Relaxed structures from a DFT study of one H2O molecule on free-standing monolayer h-BN with a triangular nine-atom hole (six B and three N) whose 9 rim atoms each carry one H

They can include metastable forms, forms that only their symmetry keeps from distorting, and reference structures, such as a clean host or a free molecule. Many lattices were held, and may come from another functional. Learned potentials proposed many of the starting structures, and made any amorphous part.

A sheet (42 B, 11 H, 45 N and 1 O atoms), relaxed in r2SCAN+rVV10:
99
Lattice="14.9898 8.6544 0 -14.9898 8.6544 0 0 0 14" pbc="T T F"
H 1.817 16.249 5.376
H -11.903 9.816 5.505
N -11.092 9.317 5.837
N 2.619 15.795 5.794
H 0.465 14.118 5.861
B -11.15 7.894 5.962
N 1.326 13.647 6.096
B 2.554 14.378 6.07
N -9.952 7.187 6.339
B -9.956 10.087 6.279
N 3.779 13.686 6.392
B -9.963 5.751 6.475
B -8.717 7.919 6.508
N -8.724 9.363 6.497
N -10.005 11.519 6.51
B 1.252 12.263 6.489
H -2.504 1.953 6.57
N 2.503 11.544 6.597
B 3.76 12.253 6.569
N -2.502 2.945 6.745
B 3.743 3.599 6.687
N 3.74 5.048 6.682
B 2.491 5.777 6.73
B 4.986 5.766 6.722
N -7.483 7.201 6.704
N 2.491 7.223 6.73
B 3.741 7.936 6.743
B 1.243 7.951 6.749
N 1.243 9.396 6.725
N 3.744 9.38 6.743
B -7.491 10.09 6.673
B 2.497 10.105 6.699
N -7.503 11.532 6.711
N 5.002 11.536 6.725
B -8.758 12.247 6.657
N 6.259 13.692 6.699
N -0.004 2.925 6.842
B -1.248 3.623 6.801
B 1.238 3.624 6.843
N 6.231 5.035 6.757
N -1.25 5.068 6.845
N 1.241 5.068 6.767
B -7.482 5.758 6.773
B -0.005 5.79 6.801
N -0.004 7.233 6.792
N 4.987 7.209 6.764
B -6.241 7.929 6.795
B -1.251 7.953 6.835
N -6.246 9.372 6.783
N -1.249 9.399 6.842
B -0.004 10.129 6.775
B 4.995 10.094 6.783
N -0.002 11.583 6.757
B 6.254 12.252 6.794
H 0.009 1.915 6.892
N 2.491 2.942 6.893
N -6.241 5.038 6.912
B -4.995 5.769 6.931
B -2.5 5.779 6.886
B 7.474 5.756 6.902
N -4.995 7.212 6.887
N -2.499 7.225 6.874
B -3.748 7.94 6.882
B 6.233 7.927 6.871
N -3.75 9.383 6.877
N 6.237 9.37 6.88
B -5.001 10.098 6.86
B -2.503 10.112 6.886
N -5.009 11.537 6.917
B -6.261 12.253 6.868
B -3.753 3.602 6.954
N 8.72 5.036 6.97
N -3.749 5.051 6.955
N 7.473 7.199 6.975
B 7.484 10.088 6.993
N 7.494 11.532 6.956
N -2.506 11.55 6.969
B 8.75 12.247 7.007
B -3.763 12.26 7.039
B -1.254 12.277 7.025
H 2.479 1.948 7.061
N 9.997 11.522 7.139
B 9.957 5.752 7.171
B 8.712 7.917 7.163
N 8.716 9.363 7.165
N -3.783 13.689 7.217
N 9.944 7.185 7.317
H -13.576 7.927 7.335
B 9.954 10.085 7.363
N -1.317 13.669 7.371
B -2.546 14.402 7.454
B 11.167 7.892 7.628
H -0.458 14.155 7.583
N 12.39 7.152 7.731
O -14.323 8.434 7.705
N 11.097 9.317 7.771
H -1.727 16.3 7.865
H 11.912 9.809 8.102
H -14.084 8.61 8.624

A sheet (42 B, 11 H, 45 N and 1 O atoms), relaxed in r2SCAN+rVV10:
99
Lattice="14.9898 8.6544 0 -14.9898 8.6544 0 0 0 14" pbc="T T F"
H 0.87 0.949 4.804
O 0.928 0.978 5.766
H 0.541 1.828 6.035
H -11.927 9.776 6.478
H -13.209 7.664 6.577
N -12.37 7.145 6.803
N -11.099 9.318 6.835
H 0.462 14.137 6.928
B -11.156 7.892 6.96
B 2.552 14.401 7.097
N 1.322 13.663 7.16
N -9.942 7.186 7.308
B -9.962 10.085 7.254
N 3.783 13.691 7.381
B -9.958 5.754 7.451
B -8.715 7.92 7.473
N -8.722 9.366 7.465
N -10.002 11.525 7.481
B 1.254 12.277 7.527
B -7.49 10.091 7.637
N 2.505 11.551 7.609
B -8.754 12.25 7.621
B 3.763 12.262 7.562
H -2.499 1.947 7.657
B 3.755 3.606 7.678
N -8.723 5.039 7.676
N 6.236 5.04 7.722
N 3.747 5.055 7.669
B 2.501 5.785 7.72
B 4.994 5.773 7.696
N -7.476 7.202 7.672
N 2.496 7.229 7.717
N 4.993 7.216 7.735
B 3.747 7.944 7.723
B 1.249 7.958 7.743
N -6.243 9.373 7.749
N 1.246 9.402 7.728
N 3.748 9.386 7.727
B 2.501 10.114 7.698
N -7.499 11.535 7.673
N 5.007 11.54 7.708
N -2.493 2.943 7.813
N 0.006 2.93 7.832
B -1.248 3.631 7.825
N -1.244 5.071 7.845
N 1.248 5.072 7.764
B -7.478 5.76 7.75
B 0.002 5.795 7.797
N 0.001 7.236 7.785
B -6.238 7.931 7.765
B 6.239 7.932 7.842
B -1.247 7.956 7.83
N -1.246 9.401 7.844
B -5 10.099 7.835
B 0 10.135 7.787
B 4.999 10.101 7.763
N -0.001 11.587 7.792
B -6.259 12.254 7.84
B 6.259 12.256 7.776
N 2.505 2.951 7.912
B 1.259 3.633 7.856
N -6.235 5.039 7.905
N 8.724 5.038 7.946
B -4.992 5.771 7.924
B -2.498 5.782 7.887
B 7.478 5.76 7.872
N -4.991 7.213 7.867
N -2.494 7.226 7.866
N 7.478 7.203 7.947
B -3.745 7.942 7.866
N -3.747 9.383 7.86
N 6.243 9.375 7.855
B -2.501 10.112 7.885
N -5.007 11.538 7.898
N 7.5 11.535 7.947
H 0.001 1.934 8.003
H 2.511 1.95 8.03
B -3.751 3.604 7.994
N -3.744 5.052 7.964
B 7.488 10.092 7.981
N -2.506 11.549 7.984
B -3.764 12.258 8.043
B 8.753 12.25 8.012
B -1.254 12.274 8.066
B 9.957 5.751 8.173
B 8.713 7.919 8.155
N 8.719 9.365 8.165
N 10 11.524 8.172
N -3.784 13.687 8.236
N 9.942 7.185 8.326
B 9.951 10.086 8.393
N -1.323 13.658 8.447
B -2.554 14.389 8.523
B 11.152 7.886 8.687
H -0.458 14.129 8.669
N 11.085 9.312 8.828
N -2.625 15.788 8.838
H -1.772 16.278 9.062
H 11.884 9.804 9.196
